Relaxed structures from a DFT study of CH3 adsorbed on Si-terminated TiSi(210) (axes b < c < a)

They can include metastable forms and reference structures, such as a clean host or a free molecule. Learned potentials proposed many of the starting structures, and made any amorphous part.

A slab (CH3Si32Ti32), relaxed in rev-vdW-DF2 with the first 36 atoms held:
68
Lattice="10.9641 0 0 -4.5495 8.8918 0 0 0 25" pbc="T T F"
Si -0.157 1.901 6
Si 4.657 3.206 6
Si -2.432 6.347 6
Si 2.382 7.652 6
Ti 2.087 3.151 6.142
Ti 6.984 4.295 6.142
Ti -0.188 7.597 6.142
Ti 4.709 8.741 6.142
Ti 1.447 0.019 6.636
Ti 6.344 1.162 6.636
Ti -0.828 4.465 6.636
Ti 4.069 5.608 6.636
Si 3.774 1.107 6.778
Si 8.588 2.413 6.778
Si 1.499 5.553 6.778
Si 6.313 6.859 6.778
Si 8.401 0.67 8.426
Si 2.251 1.975 8.426
Si 6.126 5.116 8.426
Si -0.024 6.421 8.426
Ti -0.319 1.92 8.568
Ti 4.578 3.064 8.568
Ti -2.594 6.366 8.568
Ti 2.303 7.51 8.568
Ti 7.73 3.234 9.062
Ti 1.663 4.377 9.062
Ti 5.455 7.68 9.062
Ti -0.612 8.823 9.062
Si 6.182 1.181 9.204
Si -0.907 4.322 9.204
Si 3.907 5.627 9.204
Si -3.182 8.768 9.204
Si -0.155 0.744 10.852
Si 3.72 3.885 10.852
Si -2.43 5.19 10.852
Si 1.445 8.331 10.852
Ti 8.227 0.701 11.032
Ti 2.174 1.815 11.039
Ti 5.954 5.137 11.028
Ti -0.098 6.262 11.047
Ti 5.311 1.998 11.509
Ti -0.756 3.14 11.512
Ti 3.054 6.433 11.539
Ti -3.024 7.587 11.508
Si 7.613 3.139 11.627
Si 1.518 4.333 11.63
Si 5.349 7.577 11.619
Si -0.756 8.781 11.628
Ti -0.227 0.623 13.348
Ti 3.574 3.862 13.332
Ti -2.503 5.069 13.355
Ti 1.299 8.363 13.358
Si 3.878 8.391 13.432
Si 1.29 2.708 13.528
Si 6.159 3.924 13.515
Si -0.976 7.159 13.538
Ti 2.929 0.812 13.77
Ti 7.849 1.909 13.773
Ti 0.642 5.243 13.774
Ti 5.562 6.36 13.787
Si 5.222 1.829 14.185
Si -0.953 3.176 14.19
Si -3.227 7.614 14.186
Si 2.939 6.282 14.263
H 5.214 6.246 15.844
C 4.086 6.271 15.877
H 3.817 5.374 16.453
H 3.853 7.17 16.465

A slab (CH3Si32Ti32), relaxed in rev-vdW-DF2 with the first 36 atoms held:
68
Lattice="10.9641 0 0 -4.5495 8.8918 0 0 0 25" pbc="T T F"
Si -0.157 1.901 6
Si 4.657 3.206 6
Si -2.432 6.347 6
Si 2.382 7.652 6
Ti 2.087 3.151 6.142
Ti 6.984 4.295 6.142
Ti -0.188 7.597 6.142
Ti 4.709 8.741 6.142
Ti 1.447 0.019 6.636
Ti 6.344 1.162 6.636
Ti -0.828 4.465 6.636
Ti 4.069 5.608 6.636
Si 3.774 1.107 6.778
Si 8.588 2.413 6.778
Si 1.499 5.553 6.778
Si 6.313 6.859 6.778
Si 8.401 0.67 8.426
Si 2.251 1.975 8.426
Si 6.126 5.116 8.426
Si -0.024 6.421 8.426
Ti -0.319 1.92 8.568
Ti 4.578 3.064 8.568
Ti -2.594 6.366 8.568
Ti 2.303 7.51 8.568
Ti 7.73 3.234 9.062
Ti 1.663 4.377 9.062
Ti 5.455 7.68 9.062
Ti -0.612 8.823 9.062
Si 6.182 1.181 9.204
Si -0.907 4.322 9.204
Si 3.907 5.627 9.204
Si -3.182 8.768 9.204
Si -0.155 0.744 10.852
Si 3.72 3.885 10.852
Si -2.43 5.19 10.852
Si 1.445 8.331 10.852
Ti 8.228 0.708 11.03
Ti 2.176 1.816 11.04
Ti 5.952 5.15 11.039
Ti -0.101 6.268 11.043
Ti 5.312 1.998 11.507
Ti -0.761 3.124 11.52
Ti 3.045 6.441 11.511
Ti -3.021 7.584 11.508
Si 7.606 3.143 11.627
Si 1.513 4.341 11.628
Si 5.347 7.59 11.619
Si -0.756 8.788 11.627
Ti -0.239 0.652 13.369
Ti 3.602 3.922 13.356
Ti -2.518 5.102 13.353
Ti 1.313 8.368 13.353
Si 1.338 2.732 13.506
Si 6.18 3.921 13.528
Si -0.969 7.178 13.53
Si 3.885 8.353 13.454
Ti 2.954 0.831 13.77
Ti 7.896 1.92 13.779
Ti 0.695 5.302 13.77
Ti 5.598 6.358 13.759
Si 5.257 1.836 14.191
Si -0.928 3.295 14.158
Si 2.981 6.285 14.192
Si -3.216 7.652 14.182
H 10.393 0.848 15.47
C 9.779 1.794 15.469
H 8.741 1.488 15.765
H -0.81 2.335 16.354

A slab (CH3Si32Ti32), relaxed in rev-vdW-DF2 with the first 36 atoms held:
68
Lattice="10.9641 0 0 -4.5495 8.8918 0 0 0 25" pbc="T T F"
Si -0.157 1.901 6
Si 4.657 3.206 6
Si -2.432 6.347 6
Si 2.382 7.652 6
Ti 2.087 3.151 6.142
Ti 6.984 4.295 6.142
Ti -0.188 7.597 6.142
Ti 4.709 8.741 6.142
Ti 1.447 0.019 6.636
Ti 6.344 1.162 6.636
Ti -0.828 4.465 6.636
Ti 4.069 5.608 6.636
Si 3.774 1.107 6.778
Si 8.588 2.413 6.778
Si 1.499 5.553 6.778
Si 6.313 6.859 6.778
Si 8.401 0.67 8.426
Si 2.251 1.975 8.426
Si 6.126 5.116 8.426
Si -0.024 6.421 8.426
Ti -0.319 1.92 8.568
Ti 4.578 3.064 8.568
Ti -2.594 6.366 8.568
Ti 2.303 7.51 8.568
Ti 7.73 3.234 9.062
Ti 1.663 4.377 9.062
Ti 5.455 7.68 9.062
Ti -0.612 8.823 9.062
Si 6.182 1.181 9.204
Si -0.907 4.322 9.204
Si 3.907 5.627 9.204
Si -3.182 8.768 9.204
Si -0.155 0.744 10.852
Si 3.72 3.885 10.852
Si -2.43 5.19 10.852
Si 1.445 8.331 10.852
Ti 8.231 0.695 11.043
Ti 2.182 1.812 11.03
Ti 5.953 5.146 11.039
Ti -0.096 6.259 11.039
Ti 5.296 1.998 11.522
Ti -0.75 3.145 11.508
Ti 3.042 6.448 11.508
Ti -3.027 7.583 11.505
Si 7.614 3.132 11.629
Si 1.528 4.34 11.619
Si 5.344 7.582 11.627
Si -0.758 8.773 11.627
Ti -0.205 0.616 13.353
Ti 3.595 3.874 13.367
Ti -2.473 5.074 13.355
Ti 1.321 8.314 13.353
Si 1.29 2.709 13.454
Si 6.203 3.931 13.506
Si -0.961 7.163 13.531
Si 3.911 8.351 13.53
Ti 2.968 0.832 13.78
Ti 7.912 1.907 13.769
Ti 0.673 5.263 13.762
Ti 5.609 6.354 13.768
Si 5.333 1.768 14.159
Si -0.917 3.188 14.192
Si 2.979 6.255 14.179
Si -3.194 7.637 14.192
C 3.964 2.433 15.472
H 3.558 3.485 15.471
H 3.11 1.771 15.771
H 4.623 2.423 16.356

A slab (CH3Si32Ti32), relaxed in rev-vdW-DF2 with the first 36 atoms held:
68
Lattice="10.9641 0 0 -4.5495 8.8918 0 0 0 25" pbc="T T F"
Si -0.157 1.901 6
Si 4.657 3.206 6
Si -2.432 6.347 6
Si 2.382 7.652 6
Ti 2.087 3.151 6.142
Ti 6.984 4.295 6.142
Ti -0.188 7.597 6.142
Ti 4.709 8.741 6.142
Ti 1.447 0.019 6.636
Ti 6.344 1.162 6.636
Ti -0.828 4.465 6.636
Ti 4.069 5.608 6.636
Si 3.774 1.107 6.778
Si 8.588 2.413 6.778
Si 1.499 5.553 6.778
Si 6.313 6.859 6.778
Si 8.401 0.67 8.426
Si 2.251 1.975 8.426
Si 6.126 5.116 8.426
Si -0.024 6.421 8.426
Ti -0.319 1.92 8.568
Ti 4.578 3.064 8.568
Ti -2.594 6.366 8.568
Ti 2.303 7.51 8.568
Ti 7.73 3.234 9.062
Ti 1.663 4.377 9.062
Ti 5.455 7.68 9.062
Ti -0.612 8.823 9.062
Si 6.182 1.181 9.204
Si -0.907 4.322 9.204
Si 3.907 5.627 9.204
Si -3.182 8.768 9.204
Si -0.155 0.744 10.852
Si 3.72 3.885 10.852
Si -2.43 5.19 10.852
Si 1.445 8.331 10.852
Ti 8.234 0.693 11.034
Ti 2.169 1.825 11.012
Ti 5.958 5.139 11.032
Ti -0.105 6.278 11.053
Ti 5.328 2.008 11.502
Ti -0.739 3.14 11.504
Ti 3.045 6.444 11.513
Ti -3.015 7.591 11.5
Si 7.631 3.134 11.62
Si 1.523 4.347 11.626
Si 5.347 7.58 11.624
Si -0.76 8.826 11.701
Ti -0.205 0.612 13.347
Ti 3.608 3.922 13.348
Ti -2.465 5.062 13.348
Ti 1.337 8.347 13.359
Si 1.316 2.713 13.485
Si 6.198 3.909 13.517
Si -0.956 7.163 13.537
Si 3.913 8.354 13.531
Ti 7.887 1.898 13.759
Ti 0.671 5.262 13.773
Ti 5.586 6.329 13.757
Ti 2.923 0.821 14.082
Si 5.29 1.829 14.161
Si -0.912 3.163 14.183
Si 2.966 6.276 14.193
Si -3.222 7.562 14.153
C 2.642 1.062 16.177
H 1.616 0.915 16.544
H 3.281 0.256 16.592
H 3.023 2.023 16.555

A slab (CH3Si32Ti32), relaxed in rev-vdW-DF2 with the first 36 atoms held:
68
Lattice="10.9641 0 0 -4.5495 8.8918 0 0 0 25" pbc="T T F"
Si -0.157 1.901 6
Si 4.657 3.206 6
Si -2.432 6.347 6
Si 2.382 7.652 6
Ti 2.087 3.151 6.142
Ti 6.984 4.295 6.142
Ti -0.188 7.597 6.142
Ti 4.709 8.741 6.142
Ti 1.447 0.019 6.636
Ti 6.344 1.162 6.636
Ti -0.828 4.465 6.636
Ti 4.069 5.608 6.636
Si 3.774 1.107 6.778
Si 8.588 2.413 6.778
Si 1.499 5.553 6.778
Si 6.313 6.859 6.778
Si 8.401 0.67 8.426
Si 2.251 1.975 8.426
Si 6.126 5.116 8.426
Si -0.024 6.421 8.426
Ti -0.319 1.92 8.568
Ti 4.578 3.064 8.568
Ti -2.594 6.366 8.568
Ti 2.303 7.51 8.568
Ti 7.73 3.234 9.062
Ti 1.663 4.377 9.062
Ti 5.455 7.68 9.062
Ti -0.612 8.823 9.062
Si 6.182 1.181 9.204
Si -0.907 4.322 9.204
Si 3.907 5.627 9.204
Si -3.182 8.768 9.204
Si -0.155 0.744 10.852
Si 3.72 3.885 10.852
Si -2.43 5.19 10.852
Si 1.445 8.331 10.852
Ti 8.237 0.705 11.028
Ti 2.164 1.826 11.048
Ti 5.958 5.129 11.046
Ti -0.104 6.275 11.037
Ti 5.324 1.998 11.512
Ti -0.748 3.146 11.491
Ti 3.043 6.432 11.486
Ti -3.023 7.586 11.5
Si 1.518 4.345 11.621
Si 5.351 7.581 11.608
Si -0.762 8.798 11.623
Si 7.631 3.13 11.675
Ti -2.531 5.132 13.34
Ti 1.292 8.36 13.346
Ti -0.33 0.678 13.435
Ti 3.593 3.915 13.355
Si 3.841 8.301 13.367
Si -0.995 7.193 13.529
Si 1.3 2.744 13.551
Si 6.179 3.92 13.553
Ti 0.681 5.324 13.743
Ti 2.939 0.843 13.767
Ti 5.578 6.35 13.756
Ti 7.956 1.875 13.885
Si -0.914 3.356 14.083
Si 5.25 1.837 14.194
Si 2.976 6.286 14.198
Si -3.247 7.676 14.172
C 9.19 0.871 15.492
H 10.268 0.811 15.761
H 4.154 8.871 15.911
H 8.824 1.769 16.048
